Relaxed surfaces of Sc5Si2S3 (Pmmn)

Miller indices refer to the conventional cell with roughly a = 3.8 Å, b = 3.7 Å, c = 25.6 Å. A slab's termination, or an adsorbate's site, needn't be the most stable one. Unless it was free, the lattice is the bulk crystal's, which may come from another functional.

A (001) slab (6 S, 10 Sc and 4 Si atoms), relaxed in r2SCAN with the first 12 atoms held:
20
Lattice="3.6726 0 0 0 3.8072 0 0 0 37.878" pbc="T T F"
Sc 2.754 0.952 12.511
Si 0.918 2.855 13.029
Si 2.754 2.855 14.656
Sc 0.918 0.952 15.26
Sc 2.754 2.855 17.433
Si 0.918 0.952 18.036
Si 2.754 0.952 19.664
Sc 0.918 2.855 20.181
Sc 2.754 0.952 22.469
S 0.918 2.855 22.703
S 2.754 0.952 25.199
Sc 0.918 2.855 25.242
S 0.918 2.855 7.357
Sc 2.754 0.952 7.629
S 2.754 0.952 10.037
Sc 0.918 2.855 10.134
S 0.918 2.855 27.782
Sc 2.754 0.952 27.895
Sc 0.918 2.855 30.24
S 2.754 0.952 30.575

A (001) slab (6 S, 10 Sc and 4 Si atoms), relaxed in r2SCAN with the first 12 atoms held:
20
Lattice="3.6726 0 0 0 3.8072 0 0 0 37.9525" pbc="T T F"
Si 2.754 2.855 12.117
Sc 0.918 0.952 12.72
Sc 2.754 2.855 14.893
Si 0.918 0.952 15.496
Si 2.754 0.952 17.124
Sc 0.918 2.855 17.642
Sc 2.754 0.952 19.93
S 0.918 2.855 20.163
S 2.754 0.952 22.659
Sc 0.918 2.855 22.703
Sc 2.754 0.952 25.316
S 0.918 2.855 25.273
S 2.754 0.952 7.323
Sc 0.918 2.855 7.81
Sc 2.754 0.952 9.938
Si 0.918 2.855 10.494
S 2.754 0.952 27.835
Sc 0.918 2.855 27.899
Sc 2.754 0.952 30.272
S 0.918 2.855 30.603
